Relaxed structures: I4/mmm K2HgO2(001) on I-42d CuAlSe2(110)

6 cells of K2HgO2(001) on 2 of CuAlSe2(110), with [010] along [1-10]; the film is strained by +2.2% and −4.8% in the plane and +0.6% along its normal. The learned potential PET-MAD placed the film on the substrate, for up to three pairs of terminations. DFT then relaxed up to 6 Å on each side of the interface, with the rest of the substrate held and the rest of the film rigid, and the same atoms of each slab alone.

The interface (24 Al, 24 Cu, 18 Hg, 36 K, 36 O and 48 Se atoms), relaxed in r2SCAN+rVV10:
186
Lattice="4.59 6.4109 0 -8.9543 6.4109 0 0 0 57.6" pbc="T T F"
Se -3.34 2.434 6.827
Se -5.522 8.845 6.827
Se -7.859 5.699 7.222
Se -1.087 5.699 7.222
Cu -1.486 3.404 7.833
Cu -3.668 9.815 7.833
Al -5.881 6.84 7.867
Al 0.891 6.84 7.867
Cu -6.414 9.324 8.97
Cu 0.358 9.324 8.97
Se 0.108 2.388 9.23
Se -4.434 5.476 9.159
Se 2.338 5.476 9.159
Al -2.228 6.397 9.174
Al 4.544 6.397 9.174
Se -2.075 8.799 9.23
Al -1.056 3.22 11.14
Cu -5.559 6.386 11.082
Cu 1.213 6.386 11.082
Al -3.239 9.631 11.14
Se -3.317 2.397 11.164
Se -1.074 5.612 11.155
Se -5.499 8.808 11.164
Se -3.256 12.023 11.155
Cu 0 0 13.119
Se 0.033 2.411 13.111
Al -4.477 3.205 13.119
Al 2.295 3.205 13.119
Se -4.454 5.603 13.127
Se 2.318 5.603 13.127
Cu -2.182 6.411 13.119
Se -2.149 8.822 13.111
Cu -1.091 3.205 15.09
Se -7.83 5.616 15.098
Se -1.058 5.616 15.098
Al -5.568 6.411 15.09
Al 1.204 6.411 15.09
Se -5.545 8.809 15.082
Se 1.227 8.809 15.082
Cu -3.273 9.616 15.09
Al 0 0 17.061
Se 0.023 2.397 17.069
Cu -4.477 3.206 17.061
Cu 2.295 3.205 17.061
Se -4.444 5.616 17.053
Se 2.328 5.616 17.053
Al -2.182 6.411 17.061
Se -2.159 8.809 17.069
Se -3.353 2.411 19.04
Al -1.091 3.205 19.032
Se -1.068 5.603 19.024
Cu -5.568 6.411 19.032
Cu 1.204 6.411 19.032
Se -5.535 8.822 19.04
Al -3.273 9.616 19.032
Se -3.25 12.014 19.024
Cu 0 0 21.003
Se 0.033 2.411 20.995
Al -4.477 3.206 21.003
Al 2.295 3.205 21.003
Se -4.454 5.603 21.011
Se 2.318 5.603 21.011
Cu -2.182 6.411 21.003
Se -2.149 8.822 20.995
Cu -1.091 3.205 22.974
Se -7.83 5.616 22.983
Se -1.058 5.616 22.983
Al -5.568 6.411 22.974
Al 1.204 6.411 22.974
Se -5.545 8.809 22.966
Se 1.227 8.809 22.966
Cu -3.273 9.616 22.974
Se 0.014 2.406 24.945
Se -4.404 5.586 24.921
Se 2.367 5.589 24.922
Al -2.149 6.418 24.949
Se -2.157 8.812 24.937
Al -8.917 6.419 24.954
Cu -6.65 9.578 25.06
Cu 0.129 9.576 25.054
Al -1.136 3.159 26.941
Se -7.758 5.565 26.869
Se -1.033 5.574 26.891
Se -5.487 8.6 26.927
Se 1.261 8.617 26.949
Al -3.297 9.563 26.935
Cu -5.308 6.053 27.139
Cu 1.393 6.063 27.099
Al 1.964 3.636 28.053
Al -4.84 3.663 28.069
Cu -2.63 6.628 28.295
Cu 4.221 6.614 28.289
Se 0.039 2.484 28.887
Se -2.166 8.901 28.915
Se 2.35 5.594 29.213
Se -4.44 5.579 29.312
K -6.923 5.008 31.83
K -1.618 6.072 31.848
K -4.615 8.226 31.844
K -3.922 2.878 31.897
K -0.942 0.753 31.965
K 1.325 3.946 31.991
O -1.973 8.746 32.343
O -1.308 3.419 32.396
O -4.265 5.553 32.367
O 0.994 6.635 32.397
O -7.247 7.679 32.354
O -4.959 10.884 32.372
Hg -4.273 5.55 34.332
Hg -7.248 7.667 34.321
Hg -1.984 8.74 34.31
Hg -4.958 10.876 34.336
Hg -1.311 3.412 34.358
Hg 0.991 6.622 34.359
O -1.301 3.398 36.327
O -4.283 5.535 36.303
O 0.996 6.603 36.328
O -7.264 7.667 36.291
O -1.989 8.738 36.282
O -4.97 10.875 36.306
K -0.952 0.726 36.71
K -3.937 2.863 36.71
K 1.343 3.932 36.71
K -6.922 5 36.71
K -1.642 6.069 36.71
K -4.627 8.206 36.71
K -1.297 3.397 38.957
K -4.282 5.535 38.957
K 0.998 6.603 38.957
K -7.267 7.671 38.957
K -1.987 8.74 38.957
K -4.972 10.877 38.957
O -0.952 0.726 39.364
O -3.936 2.863 39.364
O 1.343 3.931 39.364
O -6.921 5 39.364
O -1.641 6.068 39.364
O -4.626 8.205 39.364
Hg -0.953 0.726 41.352
Hg -3.938 2.862 41.352
Hg 1.341 3.931 41.352
Hg -6.923 5 41.352
Hg -1.643 6.068 41.352
Hg -4.628 8.205 41.352
O -0.952 0.726 43.339
O -3.937 2.863 43.339
O 1.343 3.932 43.339
O -6.922 5 43.339
O -1.642 6.069 43.339
O -4.627 8.206 43.339
K -1.297 3.398 43.746
K -4.282 5.535 43.746
K 0.998 6.603 43.746
K -7.267 7.672 43.746
K -1.987 8.74 43.746
K -4.972 10.877 43.746
K -0.953 0.726 45.993
K -3.937 2.863 45.993
K 1.343 3.932 45.993
K -6.922 5 45.993
K -1.642 6.069 45.993
K -4.627 8.206 45.993
O -1.301 3.395 46.393
O -4.286 5.532 46.393
O 0.994 6.601 46.393
O -7.271 7.669 46.393
O -1.991 8.738 46.393
O -4.976 10.875 46.393
Hg -1.294 3.398 48.364
Hg -4.279 5.535 48.364
Hg 1.001 6.604 48.364
Hg -7.264 7.672 48.364
Hg -1.984 8.741 48.364
Hg -4.969 10.878 48.364
O -1.289 3.401 50.338
O -4.273 5.538 50.338
O 1.006 6.606 50.338
O -7.258 7.675 50.338
O -1.978 8.743 50.338
O -4.963 10.88 50.338
K -0.945 0.73 50.783
K -3.93 2.867 50.783
K 1.349 3.935 50.783
K -6.915 5.004 50.783
K -1.635 6.072 50.783
K -4.62 8.209 50.783

The strained slab of I4/mmm K2HgO2(001) alone (18 Hg, 36 K and 36 O atoms), relaxed in r2SCAN+rVV10:
90
Lattice="4.59 6.4109 0 -8.9543 6.4109 0 0 0 32" pbc="T T F"
K -0.954 0.721 6.593
K -3.939 2.858 6.593
K 1.341 3.926 6.593
K -6.924 4.995 6.593
K -1.644 6.063 6.593
K -4.629 8.2 6.593
O -1.298 3.393 7.009
O -4.283 5.53 7.008
O 0.997 6.598 7.009
O -7.267 7.667 7.009
O -1.988 8.735 7.009
O -4.972 10.872 7.009
Hg -1.304 3.387 8.979
Hg -4.289 5.524 8.979
Hg 0.991 6.592 8.979
Hg -7.274 7.661 8.979
Hg -1.994 8.729 8.979
Hg -4.979 10.866 8.979
O -1.31 3.381 10.948
O -4.295 5.518 10.947
O 0.985 6.586 10.947
O -7.28 7.654 10.948
O -2 8.723 10.947
O -4.985 10.86 10.948
K -0.965 0.71 11.359
K -3.95 2.847 11.359
K 1.33 3.915 11.359
K -6.935 4.984 11.359
K -1.655 6.052 11.359
K -4.64 8.189 11.359
K -1.31 3.381 13.606
K -4.295 5.518 13.606
K 0.985 6.586 13.606
K -7.28 7.655 13.606
K -2 8.723 13.606
K -4.985 10.86 13.606
O -0.965 0.709 14.014
O -3.949 2.846 14.014
O 1.33 3.915 14.014
O -6.934 4.983 14.014
O -1.654 6.051 14.014
O -4.639 8.188 14.014
Hg -0.966 0.709 16.001
Hg -3.951 2.846 16.001
Hg 1.329 3.914 16.001
Hg -6.936 4.983 16.001
Hg -1.656 6.051 16.001
Hg -4.641 8.188 16.001
O -0.965 0.71 17.988
O -3.95 2.847 17.988
O 1.33 3.915 17.988
O -6.935 4.984 17.988
O -1.655 6.052 17.988
O -4.64 8.189 17.988
K -1.31 3.381 18.395
K -4.295 5.518 18.395
K 0.985 6.587 18.395
K -7.279 7.655 18.395
K -2 8.724 18.395
K -4.985 10.861 18.395
K -0.965 0.71 20.642
K -3.95 2.847 20.642
K 1.33 3.915 20.642
K -6.935 4.984 20.642
K -1.655 6.052 20.642
K -4.64 8.189 20.642
O -1.314 3.379 21.042
O -4.299 5.516 21.042
O 0.981 6.584 21.042
O -7.283 7.653 21.042
O -2.004 8.721 21.042
O -4.989 10.858 21.042
Hg -1.307 3.382 23.013
Hg -4.292 5.519 23.013
Hg 0.988 6.587 23.013
Hg -7.277 7.656 23.013
Hg -1.997 8.724 23.013
Hg -4.982 10.861 23.013
O -1.302 3.384 24.988
O -4.286 5.521 24.988
O 0.993 6.59 24.988
O -7.271 7.658 24.988
O -1.991 8.727 24.988
O -4.976 10.864 24.988
K -0.958 0.714 25.432
K -3.943 2.85 25.432
K 1.337 3.919 25.432
K -6.928 4.987 25.432
K -1.648 6.056 25.432
K -4.633 8.193 25.432
